Relaxed surfaces of Ba4Rh (Cmce)

Miller indices refer to the conventional cell with roughly a = 8.9 Å, b = 15.8 Å, c = 7.5 Å. A slab's termination, or an adsorbate's site, needn't be the most stable one. Unless it was free, the lattice is the bulk crystal's, which may come from another functional.

A (010) slab (16 Ba and 4 Rh atoms, net moment 0.2 μB), relaxed in r2SCAN:
20
Lattice="7.52 0 0 0 8.8999 0 0 0 28.787" pbc="T T F"
Ba 1.582 0 7.987
Ba 2.178 4.45 7.987
Ba 5.64 2.225 9.27
Ba 5.64 6.675 9.27
Rh 0.016 0 10.338
Rh 3.744 4.45 10.338
Ba 1.88 2.225 11.612
Ba 1.88 6.675 11.612
Ba 5.983 0 12.987
Ba 5.297 4.45 12.987
Ba 2.223 0 15.8
Ba 1.537 4.45 15.8
Ba 5.64 2.225 17.175
Ba 5.64 6.675 17.175
Rh 3.776 0 18.449
Rh 7.504 4.45 18.449
Ba 1.88 2.225 19.517
Ba 1.88 6.675 19.517
Ba 5.342 0 20.8
Ba 5.938 4.45 20.8

A (010) slab with Ba8 beyond the crystal's formula (32 Ba and 6 Rh atoms, net moment 2.9 μB), relaxed in r2SCAN:
38
Lattice="8.8999 0 0 0 15.04 0 0 0 28.787" pbc="T T F"
Ba 0 5.636 7.693
Ba 4.45 12.918 7.86
Ba 0 13.462 7.93
Ba 4.45 5.29 7.985
Ba 2.294 9.443 9.187
Ba 6.606 9.443 9.187
Ba 2.215 1.869 9.278
Ba 6.685 1.869 9.278
Rh 4.45 11.243 10.16
Rh 0 15.006 10.318
Rh 4.45 3.716 10.521
Ba 2.194 13.093 11.547
Ba 6.706 13.093 11.547
Ba 2.31 5.562 11.611
Ba 6.59 5.562 11.611
Ba 4.45 9.632 12.899
Ba 0 1.54 12.974
Ba 4.45 2.126 13.057
Ba 0 9.166 13.186
Ba 4.45 13.394 15.601
Ba 0 5.394 15.73
Ba 4.45 5.98 15.813
Ba 0 12.928 15.888
Ba 2.14 1.958 17.176
Ba 6.76 1.958 17.176
Ba 2.256 9.467 17.24
Ba 6.644 9.467 17.24
Rh 0 3.804 18.266
Rh 4.45 7.554 18.469
Rh 0 11.317 18.627
Ba 2.235 5.651 19.509
Ba 6.665 5.651 19.509
Ba 2.156 13.117 19.6
Ba 6.744 13.117 19.6
Ba 0 2.23 20.802
Ba 4.45 9.098 20.856
Ba 0 9.642 20.927
Ba 4.45 1.884 21.094

A (010) slab with Ba6 beyond the crystal's formula (30 Ba and 6 Rh atoms, net moment 2 μB), relaxed in r2SCAN:
36
Lattice="8.8999 0 0 0 15.04 0 0 0 28.787" pbc="T T F"
Ba 4.45 12.964 7.881
Ba 0 13.467 7.946
Ba 4.45 5.36 8.046
Ba 2.304 9.468 9.171
Ba 6.595 9.468 9.171
Ba 2.213 1.886 9.31
Ba 6.687 1.886 9.31
Rh 4.45 11.241 10.215
Rh 0 0.027 10.361
Rh 4.45 3.822 10.43
Ba 2.209 13.128 11.562
Ba 6.691 13.128 11.562
Ba 2.271 5.565 11.653
Ba 6.629 5.565 11.653
Ba 4.45 9.624 12.881
Ba 0 1.509 13.023
Ba 4.45 2.127 13.05
Ba 0 9.202 13.187
Ba 4.45 13.358 15.6
Ba 0 5.393 15.736
Ba 4.45 6.011 15.764
Ba 0 12.936 15.906
Ba 2.179 1.955 17.134
Ba 6.721 1.955 17.134
Ba 2.241 9.432 17.225
Ba 6.659 9.432 17.225
Rh 0 3.698 18.357
Rh 4.45 7.493 18.426
Rh 0 11.319 18.572
Ba 2.237 5.634 19.477
Ba 6.662 5.634 19.477
Ba 2.145 13.092 19.616
Ba 6.754 13.092 19.616
Ba 0 2.16 20.741
Ba 4.45 9.093 20.841
Ba 0 9.596 20.906

A (010) slab with Ba2 beyond the crystal's formula (34 Ba and 8 Rh atoms, net moment 2.1 μB), relaxed in r2SCAN:
42
Lattice="8.8999 0 0 0 15.04 0 0 0 34.3751" pbc="T T F"
Ba 0 8.933 8.37
Ba 4.45 6.277 10.581
Ba 0 5.29 10.71
Ba 4.45 13.283 10.775
Ba 0 12.836 10.895
Ba 2.259 1.858 12.003
Ba 6.641 1.858 12.003
Ba 2.166 9.426 12.21
Ba 6.734 9.426 12.21
Rh 0 3.713 13.114
Rh 4.45 7.551 13.231
Rh 4.45 15.019 13.162
Rh 0 11.311 13.455
Ba 2.238 5.605 14.313
Ba 6.662 5.605 14.313
Ba 2.234 13.182 14.515
Ba 6.665 13.182 14.515
Ba 4.45 1.544 15.716
Ba 0 2.215 15.71
Ba 4.45 8.998 15.837
Ba 0 9.778 15.935
Ba 4.45 5.262 18.44
Ba 0 6.042 18.538
Ba 4.45 12.825 18.665
Ba 0 13.496 18.659
Ba 2.216 1.858 19.86
Ba 6.684 1.858 19.86
Ba 2.212 9.435 20.062
Ba 6.688 9.435 20.062
Rh 4.45 3.729 20.92
Rh 0 7.489 21.144
Rh 0 0.021 21.213
Rh 4.45 11.327 21.261
Ba 2.284 5.614 22.165
Ba 6.616 5.614 22.165
Ba 2.191 13.182 22.372
Ba 6.709 13.182 22.372
Ba 4.45 2.204 23.48
Ba 0 1.757 23.6
Ba 4.45 9.75 23.665
Ba 0 8.763 23.794
Ba 4.45 6.107 26.005

A (010) slab with Ba12 beyond the crystal's formula (44 Ba and 8 Rh atoms, net moment 2.9 μB), relaxed in r2SCAN:
52
Lattice="8.8999 0 0 0 15.04 0 0 0 36.6775" pbc="T T F"
Ba 4.45 12.934 7.892
Ba 0 13.39 7.893
Ba 2.143 1.824 9.253
Ba 6.757 1.824 9.253
Ba 2.308 9.462 9.251
Ba 6.592 9.462 9.251
Rh 0 0.043 10.242
Rh 4.45 11.242 10.241
Ba 2.226 13.163 11.567
Ba 6.674 13.163 11.567
Ba 2.224 5.643 11.686
Ba 6.675 5.643 11.686
Ba 0 1.646 12.936
Ba 4.45 9.638 12.935
Ba 4.45 2.135 13.177
Ba 0 9.149 13.174
Ba 0 5.294 15.776
Ba 4.45 5.991 15.767
Ba 0 12.861 15.796
Ba 4.45 13.457 15.803
Ba 2.22 1.877 17.17
Ba 6.68 1.877 17.17
Ba 2.231 9.404 17.179
Ba 6.669 9.404 17.179
Rh 4.45 0 18.339
Rh 4.45 7.52 18.339
Rh 0 11.306 18.303
Rh 0 3.734 18.374
Ba 2.231 5.636 19.499
Ba 6.669 5.636 19.499
Ba 2.22 13.163 19.508
Ba 6.68 13.163 19.508
Ba 4.45 1.583 20.874
Ba 0 2.179 20.882
Ba 4.45 9.049 20.91
Ba 0 9.746 20.902
Ba 0 5.891 23.503
Ba 4.45 12.904 23.5
Ba 4.45 5.402 23.742
Ba 0 13.394 23.742
Ba 2.224 9.397 24.992
Ba 6.675 9.397 24.992
Ba 2.226 1.877 25.111
Ba 6.674 1.877 25.111
Rh 4.45 3.798 26.436
Rh 0 14.997 26.435
Ba 2.308 5.578 27.427
Ba 6.592 5.578 27.427
Ba 2.143 13.216 27.425
Ba 6.757 13.216 27.425
Ba 0 1.65 28.784
Ba 4.45 2.106 28.785

A (010) slab with Ba4 beyond the crystal's formula (36 Ba and 8 Rh atoms, net moment 0.9 μB), relaxed in r2SCAN:
44
Lattice="8.8999 0 0 0 15.04 0 0 0 34.3751" pbc="T T F"
Ba 0 8.928 8.13
Ba 4.45 9.875 8.129
Ba 4.45 6.079 10.657
Ba 0 12.726 10.652
Ba 0 5.375 10.819
Ba 4.45 13.428 10.812
Ba 2.224 1.88 12.068
Ba 6.676 1.88 12.068
Ba 2.226 9.402 12.088
Ba 6.674 9.402 12.088
Rh 4.45 0.006 13.185
Rh 0 3.751 13.19
Rh 4.45 7.489 13.265
Rh 0 11.32 13.26
Ba 2.25 5.618 14.42
Ba 6.65 5.618 14.42
Ba 2.2 13.185 14.413
Ba 6.7 13.185 14.413
Ba 4.45 1.524 15.803
Ba 0 2.247 15.814
Ba 4.45 9.02 15.781
Ba 0 9.774 15.771
Ba 4.45 5.265 18.604
Ba 0 6.02 18.594
Ba 4.45 12.793 18.561
Ba 0 13.516 18.572
Ba 2.25 1.855 19.962
Ba 6.65 1.855 19.962
Ba 2.2 9.422 19.955
Ba 6.7 9.422 19.955
Rh 4.45 3.72 21.115
Rh 0 7.551 21.111
Rh 4.45 11.289 21.185
Rh 0 15.034 21.19
Ba 2.224 5.638 22.287
Ba 6.676 5.638 22.287
Ba 2.226 13.16 22.308
Ba 6.674 13.16 22.308
Ba 0 1.612 23.563
Ba 4.45 9.665 23.556
Ba 4.45 2.314 23.723
Ba 0 8.961 23.718
Ba 0 5.165 26.246
Ba 4.45 6.112 26.245
